Relaxed structures: La3Sb on amorphous ZrO2

The learned potential PET-MAD made the oxide and the electrode by melting and quenching. DFT then relaxed the atoms toward forces of 0.1 eV/Å.

A periodic stack of oxide and electrode (La26O84Sb9Zr42), relaxed in r2SCAN:
161
Lattice="10.5 0 0 0 10.5 0 0 0 25.5978" pbc="T T T"
Zr 8.53 9.241 0.024
O 4.191 2.836 0.122
Zr 1.738 5.492 0.202
Zr 7.018 5.948 0.199
O 4.694 9.811 0.152
O 0.972 0.503 0.402
Zr 7.984 2.557 0.41
O 9.025 4.474 0.376
Zr 2.277 2.135 0.714
O 8.8 0.651 0.808
O 5.169 6.663 0.798
O 6.198 1.451 0.979
O 6.53 4.1 1.15
O 2.637 7.276 1.251
O 6.993 8.994 1.392
O 2.614 4.12 1.707
O 0.373 6.023 1.674
O 8.161 6.5 1.801
O 9.649 8.91 1.843
O 3.821 1.186 2.022
Zr 4.942 3.253 2.046
Zr 5.568 10.311 2.04
Zr 10.261 0.532 2.221
O 8.962 2.679 2.346
Zr 9.292 4.802 2.454
O 1.323 1.827 2.598
Zr 0.805 7.706 2.74
Zr 4.183 6.912 2.764
O 1.321 9.67 3.025
Zr 7.888 8.196 3.096
O 4.141 9.1 3.146
O 4.553 4.944 3.298
O 6.134 7.104 3.268
O 5.993 2.266 3.553
Zr 2.765 0.505 3.655
O 6.642 9.855 3.748
Zr 2.233 4.295 3.83
O 2.274 6.606 3.839
O 0.259 4.398 3.863
O 7.804 4.441 3.896
O 9.21 0.555 4.001
O 9.694 7.419 4.011
Zr 7.991 2.289 4.244
O 3.384 2.62 4.215
Zr 6.46 5.688 4.874
Zr 5.393 8.954 5.146
O 4.162 0.225 5.215
O 4.513 7.076 5.212
O 7.282 7.833 5.236
O 1.505 0.739 5.292
Zr 5.026 2.355 5.567
O 9.368 2.619 5.7
O 2.253 4.723 5.824
O 6.857 1.487 5.915
Zr 10.128 0.687 5.977
O 5.63 4.244 5.994
Zr 9.128 7.448 6.11
Zr 2.655 6.707 6.18
O 8.25 5.605 6.294
O 0.588 6.854 6.42
O 9.275 9.443 6.593
La 10.481 4.36 6.696
O 2.75 8.736 6.91
Zr 2.653 0.297 6.954
O 5.641 9.26 7.127
O 3.96 1.898 7.239
La 7.396 0.061 7.872
La 6.687 5.737 8.121
La 0.641 8.441 8.429
Sb 0.246 1.382 8.701
Sb 3.024 5.814 9.092
La 4.308 8.747 9.098
La 4.223 2.645 9.389
La 8.152 3.181 10.086
La 9.328 6.126 10.757
La 1.194 3.644 10.945
Sb 6.866 8.125 11.027
La 2.218 0.283 11.054
La 9.407 0.068 11.567
La 6.293 0.733 11.643
La 5.287 5.365 11.76
La 1.718 7.613 11.754
Sb 3.709 2.595 12.701
La 8.666 3.276 13.668
La 8.634 7.408 13.938
La 4.652 8.722 13.861
La 2.214 5.003 14.277
Sb 7.704 0.038 14.513
La 1.652 0.748 14.64
Sb 5.715 5.755 14.981
Sb 1.3 8.021 15.126
La 5.424 2.339 15.355
Sb 0.153 3.419 16.254
Sb 4.183 10.168 16.918
La 6.851 8.265 17.093
La 9.38 0.632 17.174
La 3.276 6.448 17.427
La 7.277 4.479 17.507
La 10.139 6.389 17.64
La 2.679 2.284 18.232
O 7.936 2.281 18.556
O 8.017 6.695 18.57
O 7.779 10.02 18.619
Zr 6.181 1.096 18.708
O 5.083 6.424 19.046
O 2.926 4.467 19.103
O 1.427 6.577 19.112
Zr 4.651 8.583 19.432
O 0.193 9.869 19.472
O 4.719 2.383 19.774
O 0.658 2.709 19.938
Zr 4.836 4.573 19.934
O 9.772 4.99 19.922
Zr 8.95 3.067 20.152
O 7.123 4.4 20.194
O 5.55 10.266 20.219
Zr 1.672 8.316 20.253
Zr 8.757 9.488 20.307
Zr 1.313 4.816 20.481
Zr 8.078 6.295 20.62
O 9.732 7.72 20.657
O 9.205 1.075 20.784
Zr 0.835 0.799 20.96
O 3.603 7.923 21.105
O 7.007 7.964 21.119
Zr 4.601 1.108 21.441
O 6.714 1.812 21.61
O 3.106 4.494 21.661
O 2.554 1.615 21.761
O 1.525 6.605 21.793
O 5.425 5.388 21.857
O 1.008 9.335 22.017
O 8.582 3.347 22.206
O 8.403 9.722 22.273
O 0.721 3.979 22.421
O 9.073 6.075 22.479
Zr 3.685 6.427 22.453
Zr 6.462 3.699 22.595
O 0.152 1.048 22.931
Zr 8.431 1.247 22.916
Zr 10.494 7.493 22.853
O 4.598 2.7 22.989
Zr 6.604 8.847 23.035
O 5.123 10.38 23.017
Zr 2.462 3.1 23.137
O 5.026 7.599 23.563
Zr 9.6 4.429 23.805
O 7.342 4.871 24.065
Zr 1.269 10.262 24.101
O 6.801 2.305 24.189
O 2.374 8.58 24.179
O 7.369 10.365 24.332
O 2.823 1.233 24.391
O 3.134 5.923 24.39
O 0.313 6.073 24.393
O 10.158 8.92 24.395
O 9.273 2.457 24.461
O 7.523 7.715 24.592
Zr 5.105 1.217 24.701
O 1.452 3.57 24.988
Zr 3.93 7.989 25.252

A periodic stack of oxide and electrode (La26O84Sb9Zr42), relaxed in r2SCAN:
161
Lattice="10.5 0 0 0 10.5 0 0 0 25.7065" pbc="T T T"
O 2.936 0.084 0.3
Zr 3.941 6.997 0.337
Zr 9.167 8.688 0.27
Zr 7.39 5.316 0.416
O 5.173 8.73 0.409
O 8.986 1.655 0.613
O 1.444 2.302 0.64
Zr 10.068 3.567 0.651
O 2.138 7.77 0.833
Zr 6.951 2.074 1.008
O 0.275 10.043 0.983
O 7.651 7.399 1.081
O 5.501 5.962 1.19
O 1.189 4.674 1.308
O 5.623 0.594 1.607
O 3.652 3.457 1.846
O 10.098 7.572 1.766
O 6.561 3.929 1.874
Zr 2.174 9.564 1.865
O 8.261 9.714 2.008
O 8.984 5.216 2.128
Zr 6.2 9.257 2.16
Zr 1.128 6.345 2.405
O 3.396 6.312 2.442
Zr 9.687 0.724 2.494
O 10.148 2.834 2.719
Zr 4.878 4.759 2.733
Zr 1.871 2.878 2.758
O 1.391 0.757 2.899
O 4.035 9.241 2.929
O 7.785 1.718 3.036
Zr 8.423 7.04 3.024
Zr 8.265 3.72 3.414
O 1.765 8.131 3.396
O 6.365 7.865 3.621
O 1.776 4.717 3.883
O 10.3 6.649 4.188
Zr 3.75 7.521 4.182
O 6.112 10.444 4.192
O 3.066 2.054 4.34
O 6.088 3.438 4.284
O 10.009 0.052 4.459
O 7.822 5.563 4.528
O 4.903 5.828 4.518
Zr 3.985 0.279 4.65
O 8.584 8.275 4.769
Zr 0.289 8.661 4.845
Zr 6.899 1.552 5.235
O 2.05 9.805 5.212
Zr 1.188 1.257 5.3
O 8.625 2.849 5.32
Zr 6.688 8.877 5.551
O 2.464 7.023 5.711
O 4.622 8.715 5.659
Zr 1.933 5.014 5.831
Zr 5.964 4.616 5.905
Zr 8.983 6.462 6.096
O 1.429 3.09 6.335
O 3.916 4.547 6.515
O 7.435 0.049 6.59
O 0.051 5.3 6.641
O 10.389 8.097 6.716
O 6.171 2.772 6.895
O 7.457 7.646 7.03
O 7.683 5.064 7.098
La 2.753 8.907 7.326
La 3.606 2.463 7.436
La 9.572 3.354 7.464
La 8.93 9.164 8.296
Sb 0.885 0.801 8.452
La 6.466 1.318 8.86
La 6.802 6.085 9.065
Sb 5.164 8.856 9.479
Sb 4.55 3.634 10.638
Sb 8.369 3.599 10.722
La 3.252 0.517 10.87
La 3.358 6.635 11.026
La 9.318 0.534 11.057
La 1.253 2.854 11.085
La 9.449 6.538 11.406
Sb 1.115 8.751 11.609
La 6.345 8.9 12.422
La 6.605 5.123 13.255
La 6.134 2.04 13.4
La 2.984 3.566 13.637
La 9.696 3.225 13.854
La 10.145 10.488 13.943
La 3.128 10.093 14.01
La 0.669 6.569 14.137
Sb 4.025 6.902 14.235
Sb 8.313 7.726 14.687
La 5.713 8.772 16.41
Sb 4.843 1.345 16.549
Sb 0.988 4.494 16.522
La 4.398 4.517 16.568
La 1.443 1.406 17.092
La 2.299 7.952 17.198
La 7.987 2.318 17.473
La 9.242 9.153 17.503
La 8.431 6.189 17.707
O 9.97 0.939 18.202
O 4.405 8.055 18.365
O 7.956 4.24 18.847
O 4.017 4.915 19.015
O 2.547 2.438 19.115
O 2.096 6.678 19.197
Zr 1.995 4.401 19.378
O 6.307 6.505 19.446
Zr 4.018 1.1 19.584
Zr 5.975 4.507 19.811
O 8.213 10.031 19.764
O 0.012 5.249 19.862
Zr 6.749 8.494 19.913
O 8.374 2.053 19.984
Zr 4.06 6.88 19.997
O 5.696 10.335 19.96
Zr 10.001 0.448 20.214
O 5.502 2.435 20.237
Zr 0.426 7.358 20.267
Zr 9.15 3.899 20.594
O 0.234 2.343 20.92
O 3.116 0.068 21.007
Zr 6.991 1.037 20.957
O 0.158 9.266 21.238
O 5.028 8.149 21.319
O 2.275 4.332 21.438
O 7.34 4.407 21.425
O 4.855 5.437 21.533
O 2.532 7.284 21.68
O 7.533 8.305 21.815
O 9.846 6.953 22.014
O 8.709 0.396 22.176
Zr 3.255 9.144 22.391
O 9.788 4.23 22.502
Zr 1.086 3.116 22.612
O 6.883 2.079 22.734
Zr 9.31 8.863 22.795
Zr 3.356 5.57 22.954
Zr 6.292 4.044 23.186
Zr 6.15 7.899 23.305
O 5.002 9.768 23.45
O 4.352 3.83 23.486
O 1.875 9.838 23.623
Zr 10.275 5.87 23.668
O 1.482 4.862 23.79
O 2.327 2.078 23.873
O 4.104 7.345 23.859
Zr 8.415 1.422 24.04
O 6.596 5.93 24.111
O 10.3 2.338 24.224
O 7.723 8.569 24.324
O 9.686 10.262 24.421
O 10.203 7.744 24.45
Zr 1.091 0.648 24.92
O 7.286 3.404 24.936
O 6.959 0.604 25.126
O 9.295 5.14 25.234
O 3.418 5.283 25.219
Zr 4.904 0.185 25.293
Zr 3.21 3.281 25.401
O 4.865 2.213 25.506
